Relaxed crystal structures

KNiCoF6 (P4mm), relaxed in r2SCAN+U:
{"group": "P4mm", "cell": {"a": 3.936, "c": 7.877}, "sites": [["Co", "1a", 0, 0, 0], ["Ni", "1a", 0, 0, 0.52], ["K", "1b", 0.5, 0.5, 0.2759], ["F", "1a", 0, 0, 0.241], ["F", "1a", 0, 0, 0.7735], ["F", "2c", 0.5, 0, 0.019], ["F", "2c", 0.5, 0, 0.4989]]}
